Relaxed structures from a DFT study of an adatom of Os on free-standing monolayer 2H-MoTe2

They can include metastable forms and reference structures, such as a clean host or a free molecule. Learned potentials proposed many of the starting structures, and made any amorphous part.

A slab (Mo36OsTe72, net moment 2 μB), relaxed in r2SCAN+rVV10:
109
Lattice="21.2375 0 0 -10.6187 18.3922 0 0 0 20" pbc="T T F"
Te 10.62 2.046 7.638
Te 8.85 5.11 7.635
Te 12.391 5.109 7.634
Te -3.536 8.173 7.637
Te 3.54 8.173 7.637
Te 7.082 8.174 7.638
Te 10.621 8.176 7.634
Te 14.159 8.175 7.639
Te -5.309 11.243 7.637
Te -1.769 11.24 7.639
Te 1.772 11.24 7.639
Te 5.312 11.243 7.637
Te 0.001 14.307 7.639
Te -1.771 17.371 7.637
Te 1.773 17.371 7.637
Te 3.531 2.039 7.698
Te 7.069 2.047 7.659
Te 14.171 2.047 7.66
Te 17.708 2.038 7.698
Te -1.766 5.089 7.686
Te 1.769 5.09 7.685
Te 5.307 5.098 7.659
Te 15.934 5.099 7.659
Te 0.002 8.159 7.656
Te 8.859 11.25 7.66
Te 12.382 11.25 7.659
Te -7.095 14.319 7.686
Te -3.553 14.315 7.656
Te 3.555 14.314 7.657
Te 7.097 14.318 7.685
Te 10.619 14.317 7.699
Te -5.327 17.38 7.685
Te 5.329 17.379 7.685
Te 0.001 1.993 7.82
Te -8.893 17.397 7.819
Te 8.895 17.397 7.823
Mo 7.1 0 9.448
Mo 14.139 -0.001 9.448
Mo 8.854 3.071 9.435
Mo 12.386 3.072 9.435
Mo 3.55 6.15 9.448
Mo 7.087 6.132 9.435
Mo 10.621 6.132 9.429
Mo 14.154 6.132 9.435
Mo -3.547 6.15 9.448
Mo -5.304 9.199 9.431
Mo -1.772 9.199 9.436
Mo 1.774 9.199 9.436
Mo 5.309 9.199 9.431
Mo 8.853 9.191 9.435
Mo 12.387 9.192 9.435
Mo -7.066 12.246 9.448
Mo 7.069 12.246 9.449
Mo -3.538 12.259 9.436
Mo 0.002 12.263 9.432
Mo 3.541 12.258 9.436
Mo -1.765 15.329 9.436
Mo 1.767 15.33 9.436
Mo 0.001 18.39 9.431
Mo 3.579 0.038 9.522
Mo 17.658 0.039 9.523
Mo 1.822 3.082 9.522
Mo 5.308 3.065 9.474
Mo 15.932 3.066 9.474
Mo 19.416 3.081 9.522
Mo 0.002 6.13 9.473
Mo 10.621 12.266 9.475
Mo -5.309 15.329 9.473
Mo 5.312 15.329 9.473
Mo 8.862 15.274 9.523
Mo 12.376 15.275 9.522
Mo 0.005 0.003 9.66
Te 7.103 2.048 11.243
Te 10.62 2.044 11.226
Te 14.137 2.048 11.242
Te 5.325 5.128 11.243
Te 8.857 5.113 11.228
Te 12.384 5.113 11.228
Te 15.915 5.128 11.243
Te -3.544 8.194 11.237
Te 0.002 8.195 11.24
Te 3.547 8.194 11.236
Te 7.081 8.175 11.226
Te 10.621 8.168 11.229
Te 14.161 8.176 11.225
Te -5.295 11.227 11.237
Te -1.765 11.242 11.229
Te 1.768 11.242 11.229
Te 5.298 11.226 11.237
Te 8.843 11.219 11.243
Te 12.399 11.219 11.243
Te -3.522 14.297 11.24
Te 0.001 14.302 11.229
Te 3.524 14.296 11.239
Te -1.75 17.367 11.236
Te 1.752 17.367 11.237
Te 3.572 2.063 11.32
Te 17.667 2.063 11.322
Te -1.801 5.169 11.273
Te 1.805 5.17 11.273
Te -7.042 14.248 11.273
Te 7.045 14.247 11.274
Te 10.62 14.269 11.322
Te -5.24 17.37 11.273
Te 5.242 17.37 11.274
Te 0 2.323 11.456
Te -8.608 17.232 11.457
Te 8.609 17.233 11.456
Os 0.001 0.002 12.366

A slab (Mo36OsTe72, net moment 4 μB), relaxed in r2SCAN+rVV10:
109
Lattice="21.2375 0 0 -10.6187 18.3922 0 0 0 20" pbc="T T F"
Te 0.001 2.033 7.543
Te 3.546 2.047 7.487
Te 7.078 2.045 7.487
Te 10.62 2.044 7.478
Te 14.162 2.046 7.485
Te 17.694 2.047 7.485
Te -1.77 5.104 7.497
Te 1.774 5.103 7.497
Te 5.311 5.107 7.487
Te 8.851 5.11 7.475
Te 12.39 5.11 7.474
Te 15.931 5.108 7.485
Te -3.536 8.177 7.478
Te 0.002 8.167 7.49
Te 3.541 8.176 7.479
Te 7.08 8.175 7.478
Te 10.621 8.175 7.474
Te 14.161 8.176 7.478
Te -5.306 11.241 7.478
Te -1.768 11.241 7.483
Te 1.772 11.241 7.483
Te 5.31 11.24 7.478
Te 8.853 11.242 7.486
Te 12.388 11.243 7.486
Te -7.084 14.308 7.497
Te -3.546 14.311 7.49
Te 0.001 14.306 7.483
Te 3.549 14.31 7.49
Te 7.088 14.307 7.497
Te 10.62 14.3 7.486
Te -8.858 17.377 7.543
Te -5.313 17.376 7.498
Te -1.768 17.37 7.479
Te 1.77 17.37 7.478
Te 5.315 17.376 7.496
Te 8.86 17.377 7.543
Mo 0.001 0.001 9.334
Mo 3.563 0.039 9.302
Mo 7.092 0.001 9.28
Mo 10.62 0 9.273
Mo 14.148 0.001 9.278
Mo 17.677 0.039 9.301
Mo 1.815 3.067 9.302
Mo 5.309 3.065 9.289
Mo 8.853 3.07 9.273
Mo 12.387 3.07 9.272
Mo 15.931 3.066 9.286
Mo 19.425 3.066 9.301
Mo -3.543 6.143 9.279
Mo 0.002 6.126 9.292
Mo 3.547 6.142 9.28
Mo 7.085 6.132 9.273
Mo 10.621 6.132 9.269
Mo 14.155 6.132 9.272
Mo -5.306 9.198 9.273
Mo -1.77 9.197 9.277
Mo 1.774 9.197 9.278
Mo 5.31 9.198 9.274
Mo 8.853 9.192 9.273
Mo 12.388 9.193 9.272
Mo -7.071 12.252 9.279
Mo -3.539 12.261 9.278
Mo 0.002 12.263 9.277
Mo 3.543 12.26 9.277
Mo 7.075 12.252 9.279
Mo 10.62 12.265 9.287
Mo -5.313 15.331 9.293
Mo -1.767 15.33 9.278
Mo 1.77 15.33 9.277
Mo 5.316 15.331 9.291
Mo 8.873 15.29 9.302
Mo 12.368 15.289 9.302
Te 7.092 2.048 11.073
Te 10.621 2.046 11.066
Te 14.149 2.048 11.071
Te 0.001 2.132 11.131
Te 3.563 2.058 11.116
Te 17.675 2.058 11.115
Te -1.785 5.131 11.083
Te 1.789 5.131 11.084
Te 5.319 5.118 11.073
Te 8.854 5.112 11.067
Te 12.387 5.112 11.067
Te 15.922 5.118 11.071
Te -3.541 8.183 11.074
Te 0.002 8.18 11.075
Te 3.545 8.183 11.074
Te 7.082 8.175 11.067
Te 10.621 8.171 11.067
Te 14.16 8.175 11.066
Te -5.303 11.234 11.074
Te -1.767 11.241 11.072
Te 1.771 11.241 11.072
Te 5.307 11.234 11.074
Te 8.848 11.229 11.072
Te 12.393 11.229 11.072
Te -7.068 14.281 11.084
Te -3.534 14.304 11.075
Te 0.002 14.305 11.072
Te 3.537 14.304 11.074
Te 7.071 14.28 11.083
Te 10.62 14.279 11.116
Te -8.772 17.327 11.131
Te 8.774 17.328 11.132
Te -5.281 17.376 11.085
Te -1.76 17.371 11.074
Te 1.764 17.371 11.073
Te 5.284 17.376 11.083
Os 0.002 0.002 12.526

A slab (Mo36OsTe72, charge +1, net moment 3 μB), relaxed in HSE06:
109
Lattice="21.0747 0 0 -10.5374 18.2512 0 0 0 20" pbc="T T F"
Te 10.526 2.028 7.639
Te 8.768 5.062 7.636
Te 12.28 5.064 7.62
Te 15.797 5.06 7.635
Te -3.511 8.115 7.609
Te 0.009 8.095 7.648
Te 3.515 8.105 7.644
Te 7.019 8.103 7.639
Te 10.525 8.103 7.62
Te 14.041 8.107 7.611
Te -5.265 11.153 7.609
Te -1.749 11.158 7.624
Te 1.768 11.157 7.637
Te 5.277 11.159 7.643
Te 12.28 11.151 7.635
Te -3.523 14.211 7.648
Te 0.009 14.205 7.637
Te -1.761 17.244 7.644
Te 1.764 17.242 7.642
Te 3.485 2.012 7.746
Te 7.002 2.031 7.673
Te 14.051 2.027 7.653
Te 17.563 2.026 7.685
Te 1.759 5.036 7.705
Te 5.26 5.049 7.673
Te -1.758 5.06 7.67
Te 8.781 11.155 7.653
Te -7.035 14.199 7.67
Te 3.542 14.213 7.665
Te 7.056 14.215 7.693
Te 10.536 14.197 7.686
Te -5.296 17.257 7.705
Te 5.301 17.255 7.693
Te -0.003 1.989 7.828
Te -8.817 17.254 7.829
Te 8.841 17.272 7.827
Mo 10.54 0 9.429
Mo 14.04 0.003 9.447
Mo 8.778 3.044 9.436
Mo 12.283 3.048 9.423
Mo 7.026 6.08 9.437
Mo 10.531 6.08 9.414
Mo 14.034 6.083 9.406
Mo 17.54 6.111 9.417
Mo -5.269 9.125 9.395
Mo -1.761 9.128 9.411
Mo 1.762 9.129 9.428
Mo 5.27 9.128 9.429
Mo 8.781 9.114 9.423
Mo 12.285 9.113 9.406
Mo 14.062 12.135 9.417
Mo -3.513 12.162 9.411
Mo 0.005 12.171 9.418
Mo 3.522 12.168 9.433
Mo 7.022 12.158 9.448
Mo -1.751 15.213 9.428
Mo 1.761 15.218 9.433
Mo 7.043 0 9.457
Mo 17.536 0.057 9.524
Mo 5.262 3.038 9.493
Mo 15.798 3.048 9.453
Mo 19.244 3.075 9.507
Mo -0.004 6.083 9.463
Mo 3.521 6.1 9.457
Mo 10.538 12.158 9.454
Mo 12.285 15.128 9.508
Mo -5.271 15.206 9.463
Mo 5.292 15.223 9.475
Mo 8.817 15.158 9.525
Mo 3.539 0.01 9.556
Mo 1.777 3.06 9.556
Mo 0.028 0.017 9.667
Te 7.052 2.03 11.249
Te 10.538 2.03 11.217
Te 14.021 2.042 11.225
Te 5.284 5.092 11.249
Te 8.789 5.074 11.219
Te 12.285 5.077 11.205
Te 15.779 5.101 11.21
Te -1.816 5.162 11.247
Te -3.527 8.137 11.2
Te -0.007 8.139 11.218
Te 3.518 8.139 11.229
Te 7.027 8.112 11.217
Te 10.539 8.101 11.205
Te 14.048 8.111 11.188
Te -5.254 11.128 11.2
Te 5.262 11.143 11.228
Te 8.778 11.122 11.226
Te 12.307 11.115 11.21
Te -1.755 11.154 11.199
Te 1.755 11.16 11.214
Te -6.975 14.097 11.248
Te -3.492 14.175 11.219
Te 0.005 14.191 11.214
Te 3.507 14.192 11.229
Te -1.73 17.229 11.229
Te 1.744 17.237 11.228
Te 3.542 2.045 11.33
Te 17.503 2.073 11.304
Te 1.781 5.152 11.278
Te 7.005 14.146 11.271
Te 10.547 14.122 11.305
Te -5.185 17.218 11.278
Te 5.216 17.246 11.27
Te 8.628 17.15 11.375
Te -0.079 2.388 11.455
Te -8.508 16.989 11.455
Os 0.104 0.059 12.391

A slab (Mo36OsTe72, charge +1, net moment 1 μB), relaxed in HSE06:
109
Lattice="21.0747 0 0 -10.5374 18.2512 0 0 0 20" pbc="T T F"
Te 3.516 2.03 7.603
Te 7.022 2.032 7.587
Te 10.538 2.03 7.57
Te 14.054 2.032 7.587
Te 17.56 2.03 7.602
Te -1.76 5.057 7.606
Te 1.762 5.057 7.605
Te 5.271 5.065 7.587
Te 8.784 5.071 7.566
Te 12.293 5.071 7.565
Te 15.805 5.065 7.586
Te -3.512 8.112 7.57
Te 0.001 8.096 7.588
Te 3.514 8.112 7.57
Te 7.028 8.111 7.57
Te 10.538 8.11 7.566
Te 14.049 8.111 7.57
Te -5.268 11.153 7.57
Te -1.757 11.153 7.574
Te 1.759 11.153 7.574
Te 5.27 11.153 7.57
Te 8.788 11.155 7.587
Te 12.289 11.155 7.587
Te -7.037 14.199 7.606
Te -3.526 14.204 7.589
Te 0.001 14.197 7.574
Te 3.527 14.204 7.589
Te 7.039 14.198 7.605
Te 10.538 14.193 7.603
Te -5.277 17.248 7.606
Te -1.755 17.238 7.57
Te 1.757 17.238 7.57
Te 5.278 17.248 7.605
Te 0.001 2.001 7.696
Te -8.805 17.252 7.696
Te 8.806 17.252 7.696
Mo 3.545 0.045 9.424
Mo 7.044 0.002 9.372
Mo 10.538 -0.001 9.359
Mo 14.033 0.002 9.372
Mo 17.531 0.045 9.424
Mo 1.811 3.047 9.424
Mo 5.268 3.041 9.39
Mo 8.786 3.049 9.361
Mo 12.29 3.049 9.36
Mo 15.809 3.041 9.39
Mo 19.265 3.047 9.424
Mo -3.522 6.099 9.372
Mo 0.001 6.072 9.39
Mo 3.524 6.099 9.372
Mo 7.034 6.084 9.361
Mo 10.538 6.084 9.355
Mo 14.042 6.084 9.36
Mo -5.267 9.127 9.359
Mo -1.76 9.124 9.363
Mo 1.762 9.125 9.363
Mo 5.269 9.126 9.359
Mo 8.786 9.119 9.361
Mo 12.29 9.119 9.361
Mo -7.016 12.152 9.373
Mo -3.515 12.164 9.364
Mo 0.001 12.168 9.36
Mo 3.517 12.164 9.363
Mo 7.018 12.152 9.372
Mo 10.538 12.17 9.39
Mo -5.279 15.216 9.391
Mo -1.754 15.214 9.364
Mo 1.756 15.215 9.363
Mo 5.281 15.216 9.39
Mo 8.804 15.16 9.424
Mo 12.273 15.16 9.425
Mo 0.001 0.002 9.513
Te 10.538 2.03 11.147
Te 8.789 5.074 11.15
Te 12.288 5.074 11.15
Te 7.028 8.111 11.147
Te 10.538 8.104 11.15
Te 14.049 8.111 11.147
Te -1.754 11.155 11.15
Te 1.756 11.155 11.15
Te 0.001 14.194 11.15
Te 3.55 2.05 11.223
Te 7.049 2.034 11.159
Te 14.028 2.034 11.159
Te 17.526 2.05 11.223
Te -1.786 5.116 11.182
Te 1.787 5.116 11.182
Te 5.286 5.087 11.159
Te 15.79 5.087 11.159
Te -3.518 8.127 11.157
Te 0.001 8.123 11.156
Te 3.52 8.127 11.157
Te -5.258 11.141 11.157
Te 5.26 11.141 11.157
Te 8.775 11.131 11.159
Te 12.301 11.131 11.159
Te -6.999 14.147 11.183
Te 7.001 14.146 11.183
Te -3.503 14.191 11.156
Te 3.505 14.19 11.155
Te 10.538 14.154 11.223
Te -5.213 17.241 11.183
Te -1.739 17.236 11.157
Te 1.741 17.236 11.157
Te 5.215 17.241 11.182
Te 0.001 2.211 11.26
Te -8.624 17.148 11.257
Te 8.626 17.148 11.256
Os 0.001 0 12.435

A slab (Mo36OsTe72, charge +1, net moment 1 μB), relaxed in HSE06:
109
Lattice="21.0747 0 0 -10.5374 18.2512 0 0 0 20" pbc="T T F"
Te 10.538 2.029 7.546
Te 8.784 5.07 7.541
Te 12.293 5.069 7.541
Te -3.514 8.112 7.545
Te 3.514 8.112 7.544
Te 7.027 8.11 7.544
Te 10.538 8.109 7.541
Te 14.048 8.11 7.545
Te -5.271 11.154 7.546
Te -1.759 11.154 7.549
Te 1.756 11.153 7.547
Te 5.268 11.151 7.543
Te -0.002 14.197 7.549
Te -1.758 17.238 7.547
Te 1.755 17.238 7.545
Te 3.52 2.024 7.57
Te 7.023 2.032 7.559
Te 14.054 2.03 7.561
Te 17.561 2.027 7.573
Te -1.761 5.06 7.574
Te 1.763 5.06 7.572
Te 5.271 5.063 7.561
Te 15.805 5.064 7.56
Te -0.001 8.097 7.562
Te 8.787 11.154 7.56
Te 12.289 11.152 7.557
Te -7.043 14.2 7.582
Te -3.529 14.204 7.562
Te 3.524 14.203 7.562
Te 7.035 14.194 7.571
Te 10.542 14.189 7.568
Te -8.802 17.248 7.648
Te 5.274 17.246 7.573
Te -5.283 17.251 7.584
Te 0.003 2.005 7.66
Te 8.803 17.246 7.66
Mo 7.04 0.007 9.348
Mo 10.537 -0.001 9.335
Mo 14.035 -0.001 9.347
Mo 8.785 3.049 9.336
Mo 12.29 3.048 9.336
Mo -3.52 6.097 9.346
Mo 3.521 6.098 9.345
Mo 7.034 6.084 9.335
Mo 10.539 6.083 9.331
Mo 14.043 6.083 9.336
Mo -5.269 9.126 9.334
Mo -1.762 9.124 9.338
Mo 1.761 9.125 9.337
Mo 5.269 9.125 9.333
Mo 8.785 9.117 9.334
Mo 12.289 9.119 9.335
Mo -3.518 12.167 9.339
Mo -0.001 12.167 9.335
Mo 3.515 12.163 9.337
Mo 7.016 12.154 9.344
Mo 14.051 12.151 9.346
Mo -1.759 15.213 9.339
Mo 1.754 15.214 9.338
Mo 3.522 0.039 9.398
Mo 17.528 0.036 9.391
Mo 1.818 3.05 9.387
Mo 5.268 3.037 9.362
Mo 15.81 3.04 9.362
Mo 19.269 3.051 9.391
Mo 0.001 6.069 9.361
Mo 10.541 12.168 9.36
Mo -5.28 15.216 9.365
Mo 5.281 15.215 9.36
Mo 8.804 15.15 9.384
Mo 12.264 15.18 9.393
Mo -10.516 18.241 9.458
Te 7.047 2.035 11.136
Te 10.538 2.03 11.123
Te 14.03 2.031 11.132
Te 5.283 5.085 11.131
Te 8.788 5.074 11.125
Te 12.288 5.073 11.125
Te 15.793 5.084 11.132
Te -3.519 8.125 11.131
Te 0 8.12 11.127
Te 3.519 8.125 11.13
Te 7.027 8.11 11.122
Te 10.537 8.104 11.124
Te 14.048 8.11 11.122
Te -5.263 11.143 11.131
Te 5.26 11.141 11.13
Te 8.775 11.133 11.129
Te 12.298 11.131 11.134
Te -1.756 11.155 11.124
Te 1.755 11.154 11.124
Te -3.507 14.191 11.133
Te -0.001 14.194 11.124
Te 3.505 14.19 11.127
Te -1.743 17.236 11.132
Te 1.741 17.235 11.132
Te 3.547 2.047 11.193
Te 17.529 2.046 11.189
Te 0.006 2.168 11.182
Te -1.782 5.112 11.154
Te 1.785 5.111 11.153
Te -7.01 14.153 11.15
Te 7.004 14.151 11.152
Te 10.537 14.154 11.19
Te -5.223 17.244 11.152
Te 5.22 17.236 11.155
Te 8.669 17.163 11.182
Te -8.635 17.15 11.259
Os -0.001 0.014 12.459

A slab (Mo36OsTe72, net moment 4 μB), relaxed in HSE06:
109
Lattice="21.0747 0 0 -10.5374 18.2512 0 0 0 20" pbc="T T F"
Te 0.001 2.018 7.532
Te 3.519 2.031 7.476
Te 7.023 2.029 7.476
Te 10.537 2.027 7.467
Te 14.052 2.029 7.475
Te 17.557 2.031 7.475
Te -1.758 5.064 7.485
Te 1.76 5.064 7.486
Te 5.269 5.068 7.476
Te 8.782 5.07 7.464
Te 12.293 5.07 7.463
Te 15.807 5.068 7.475
Te -3.511 8.114 7.467
Te 0 8.103 7.479
Te 3.512 8.114 7.467
Te 7.025 8.112 7.468
Te 10.538 8.111 7.464
Te 14.051 8.112 7.467
Te -5.266 11.154 7.467
Te -1.756 11.154 7.472
Te 1.757 11.154 7.472
Te 5.267 11.153 7.467
Te 8.783 11.155 7.477
Te 12.292 11.155 7.477
Te -7.032 14.196 7.487
Te -3.521 14.2 7.48
Te 0 14.196 7.472
Te 3.521 14.2 7.479
Te 7.032 14.196 7.486
Te 10.538 14.189 7.476
Te -8.79 17.243 7.533
Te -5.273 17.243 7.487
Te -1.755 17.235 7.467
Te 1.755 17.235 7.467
Te 5.273 17.243 7.485
Te 8.791 17.242 7.532
Mo 0 0 9.317
Mo 3.539 0.04 9.285
Mo 7.038 -0.001 9.262
Mo 14.037 -0.002 9.26
Mo 17.536 0.04 9.283
Mo 1.804 3.045 9.284
Mo 5.268 3.042 9.27
Mo 8.784 3.046 9.255
Mo 12.291 3.046 9.254
Mo 15.807 3.042 9.268
Mo 19.271 3.045 9.283
Mo -3.517 6.096 9.261
Mo 0 6.077 9.274
Mo 3.518 6.096 9.262
Mo 7.03 6.084 9.255
Mo 10.538 6.084 9.252
Mo 14.045 6.084 9.254
Mo -5.266 9.127 9.255
Mo -1.758 9.126 9.259
Mo 1.759 9.126 9.259
Mo 5.267 9.127 9.256
Mo 8.784 9.121 9.255
Mo 12.292 9.121 9.255
Mo -7.017 12.157 9.262
Mo -3.513 12.166 9.26
Mo 0 12.168 9.258
Mo 3.514 12.165 9.259
Mo 7.018 12.157 9.262
Mo 10.538 12.169 9.27
Mo -5.274 15.213 9.275
Mo -1.755 15.211 9.259
Mo 1.755 15.211 9.259
Mo 5.275 15.213 9.273
Mo 8.803 15.167 9.284
Mo 12.272 15.167 9.285
Mo 0 18.249 9.255
Te 7.037 2.031 11.047
Te 10.538 2.029 11.04
Te 14.038 2.031 11.045
Te 5.277 5.079 11.047
Te 8.785 5.072 11.042
Te 12.291 5.072 11.041
Te 15.798 5.079 11.045
Te -3.515 8.119 11.049
Te 0 8.116 11.049
Te 3.516 8.12 11.049
Te 7.026 8.111 11.041
Te 10.538 8.107 11.042
Te 14.05 8.111 11.041
Te -5.263 11.147 11.049
Te 5.264 11.147 11.049
Te 8.778 11.142 11.046
Te 12.297 11.142 11.047
Te -1.755 11.154 11.046
Te 1.756 11.154 11.046
Te -3.508 14.193 11.049
Te 0.001 14.195 11.046
Te 3.509 14.193 11.048
Te -1.747 17.236 11.049
Te 1.748 17.236 11.048
Te 3.538 2.043 11.091
Te 17.537 2.043 11.089
Te 0 2.117 11.101
Te -1.774 5.091 11.058
Te 1.774 5.091 11.059
Te -7.015 14.169 11.059
Te 7.016 14.17 11.059
Te 10.537 14.166 11.091
Te -8.704 17.193 11.102
Te -5.241 17.242 11.059
Te 5.242 17.242 11.058
Te 8.704 17.193 11.1
Os -0.001 0.001 12.537

A slab (Mo36OsTe72), relaxed in HSE06:
109
Lattice="21.0747 0 0 -10.5374 18.2512 0 0 0 20" pbc="T T F"
Te 7.015 2.03 7.64
Te 10.538 2.028 7.62
Te 14.061 2.03 7.641
Te 5.266 5.059 7.64
Te 8.781 5.069 7.617
Te 12.294 5.069 7.616
Te 15.81 5.059 7.64
Te -3.51 8.109 7.619
Te 0.001 8.092 7.639
Te 3.511 8.109 7.619
Te 7.026 8.111 7.62
Te 10.538 8.112 7.616
Te 14.049 8.111 7.62
Te -5.268 11.155 7.618
Te -1.756 11.152 7.622
Te 1.758 11.152 7.621
Te 5.269 11.155 7.619
Te 8.789 11.162 7.64
Te 12.287 11.161 7.64
Te -3.527 14.204 7.639
Te 0 14.196 7.621
Te 3.528 14.204 7.64
Te -1.757 17.236 7.619
Te 1.759 17.236 7.619
Te 3.505 2.022 7.674
Te 17.571 2.023 7.674
Te -1.754 5.046 7.666
Te 1.755 5.046 7.665
Te -7.041 14.207 7.663
Te 7.043 14.206 7.664
Te 10.538 14.205 7.674
Te -5.287 17.247 7.664
Te 5.288 17.247 7.665
Te 0 1.966 7.803
Te -8.831 17.267 7.8
Te 8.831 17.266 7.802
Mo 5.267 3.04 9.446
Mo 8.785 3.047 9.409
Mo 12.29 3.047 9.41
Mo 15.81 3.041 9.447
Mo -3.521 6.101 9.422
Mo 0.001 6.076 9.446
Mo 3.521 6.101 9.422
Mo 7.032 6.084 9.409
Mo 10.538 6.084 9.404
Mo 14.044 6.084 9.409
Mo -5.265 9.127 9.405
Mo -1.759 9.126 9.411
Mo 1.76 9.126 9.411
Mo 5.266 9.127 9.406
Mo 8.784 9.12 9.409
Mo 12.291 9.12 9.409
Mo -7.012 12.151 9.421
Mo -3.513 12.163 9.411
Mo 0.001 12.167 9.407
Mo 3.513 12.163 9.411
Mo 7.013 12.151 9.422
Mo 10.538 12.171 9.446
Mo -5.273 15.212 9.445
Mo -1.753 15.212 9.411
Mo 1.753 15.212 9.411
Mo 5.275 15.212 9.446
Mo -3.491 18.249 9.422
Mo 0.001 18.248 9.406
Mo 3.493 18.248 9.422
Mo 3.552 0.042 9.492
Mo 17.522 0.043 9.493
Mo 1.813 3.052 9.493
Mo 19.264 3.053 9.493
Mo 8.796 15.153 9.492
Mo 12.28 15.155 9.491
Mo -10.536 18.248 9.644
Te 7.048 2.031 11.208
Te 10.538 2.027 11.193
Te 14.029 2.031 11.208
Te -1.789 5.123 11.239
Te 1.79 5.123 11.239
Te 5.283 5.087 11.209
Te 8.787 5.073 11.196
Te 12.288 5.073 11.196
Te 15.793 5.087 11.209
Te -3.518 8.128 11.204
Te 0 8.126 11.206
Te 3.518 8.128 11.204
Te 7.025 8.112 11.193
Te 10.538 8.105 11.196
Te 14.05 8.112 11.192
Te -5.256 11.139 11.204
Te 5.257 11.139 11.204
Te 8.773 11.133 11.208
Te 12.303 11.133 11.208
Te -1.753 11.154 11.197
Te 1.754 11.154 11.197
Te -6.993 14.139 11.238
Te 6.994 14.139 11.239
Te -3.498 14.187 11.205
Te 0 14.192 11.197
Te 3.499 14.187 11.205
Te -5.204 17.238 11.238
Te -1.738 17.233 11.204
Te 1.739 17.233 11.205
Te 5.206 17.238 11.239
Te 3.547 2.046 11.287
Te 17.529 2.047 11.288
Te 10.538 14.158 11.285
Te 0 2.291 11.409
Te -8.552 17.105 11.405
Te 8.559 17.108 11.402
Os 0.005 0.006 12.384

A slab (Mo36OsTe72, charge +2, net moment 2 μB), relaxed in HSE06:
109
Lattice="21.0747 0 0 -10.5374 18.2512 0 0 0 20" pbc="T T F"
Te 3.514 2.029 7.523
Te 7.022 2.033 7.523
Te 10.538 2.028 7.507
Te 14.053 2.031 7.525
Te 17.56 2.033 7.528
Te -1.763 5.061 7.534
Te 1.763 5.063 7.536
Te 5.272 5.064 7.521
Te 8.782 5.07 7.502
Te 12.294 5.072 7.503
Te 15.807 5.066 7.517
Te -3.511 8.113 7.508
Te 0.002 8.099 7.519
Te 3.513 8.111 7.504
Te 7.027 8.111 7.507
Te 10.54 8.109 7.504
Te 14.048 8.11 7.51
Te -5.268 11.152 7.507
Te -1.758 11.152 7.507
Te 1.758 11.153 7.509
Te 5.272 11.151 7.505
Te 8.786 11.154 7.524
Te 12.291 11.156 7.517
Te -7.036 14.194 7.531
Te -3.522 14.203 7.52
Te 0.001 14.196 7.508
Te 3.524 14.202 7.524
Te 7.035 14.196 7.527
Te 10.54 14.19 7.529
Te -5.273 17.245 7.534
Te -1.756 17.237 7.503
Te 1.756 17.24 7.505
Te 5.275 17.245 7.528
Te 0.001 2.018 7.592
Te -8.788 17.244 7.593
Te 8.787 17.242 7.598
Mo 3.539 0.039 9.345
Mo 7.043 0.001 9.308
Mo 17.529 0.038 9.345
Mo 1.801 3.043 9.345
Mo 5.258 3.036 9.322
Mo 8.789 3.049 9.3
Mo 15.811 3.045 9.322
Mo 19.281 3.044 9.347
Mo 12.286 3.052 9.3
Mo -0.003 6.074 9.32
Mo 3.526 6.099 9.308
Mo 7.034 6.086 9.3
Mo 10.536 6.08 9.296
Mo 14.048 6.079 9.3
Mo 17.552 6.096 9.309
Mo -5.268 9.125 9.298
Mo -1.754 9.125 9.3
Mo 1.762 9.125 9.3
Mo 5.266 9.123 9.297
Mo 8.786 9.115 9.299
Mo 12.29 9.126 9.3
Mo -7.018 12.154 9.308
Mo -3.513 12.167 9.3
Mo -0.003 12.165 9.297
Mo 3.52 12.16 9.3
Mo 7.016 12.162 9.308
Mo 10.542 12.167 9.322
Mo -5.281 15.21 9.32
Mo -1.751 15.215 9.3
Mo 1.752 15.219 9.3
Mo 5.283 15.216 9.319
Mo 8.797 15.163 9.345
Mo 12.278 15.174 9.345
Mo -0.003 18.247 9.297
Mo 3.504 18.245 9.308
Mo 0.002 0.002 9.381
Te 3.538 2.042 11.148
Te 7.042 2.032 11.095
Te 10.538 2.027 11.089
Te 14.033 2.031 11.093
Te 17.535 2.047 11.145
Te 0.003 2.139 11.14
Te -1.78 5.105 11.113
Te 1.78 5.106 11.11
Te 5.282 5.081 11.096
Te 8.786 5.072 11.093
Te 12.29 5.074 11.092
Te 15.796 5.083 11.101
Te -3.515 8.125 11.095
Te 0.002 8.119 11.094
Te 3.516 8.123 11.098
Te 7.026 8.111 11.089
Te 10.54 8.104 11.09
Te 14.049 8.111 11.086
Te -5.259 11.144 11.094
Te 5.263 11.142 11.096
Te 8.776 11.136 11.094
Te 12.301 11.138 11.1
Te -1.755 11.154 11.09
Te 1.755 11.155 11.088
Te -7.007 14.157 11.114
Te -3.505 14.193 11.092
Te 0.001 14.192 11.089
Te 3.507 14.192 11.088
Te 7.006 14.159 11.117
Te 10.54 14.162 11.143
Te -8.683 17.183 11.137
Te -5.226 17.238 11.11
Te -1.744 17.234 11.098
Te 1.744 17.237 11.097
Te 5.229 17.238 11.118
Te 8.684 17.182 11.13
Os 10.536 18.248 12.498
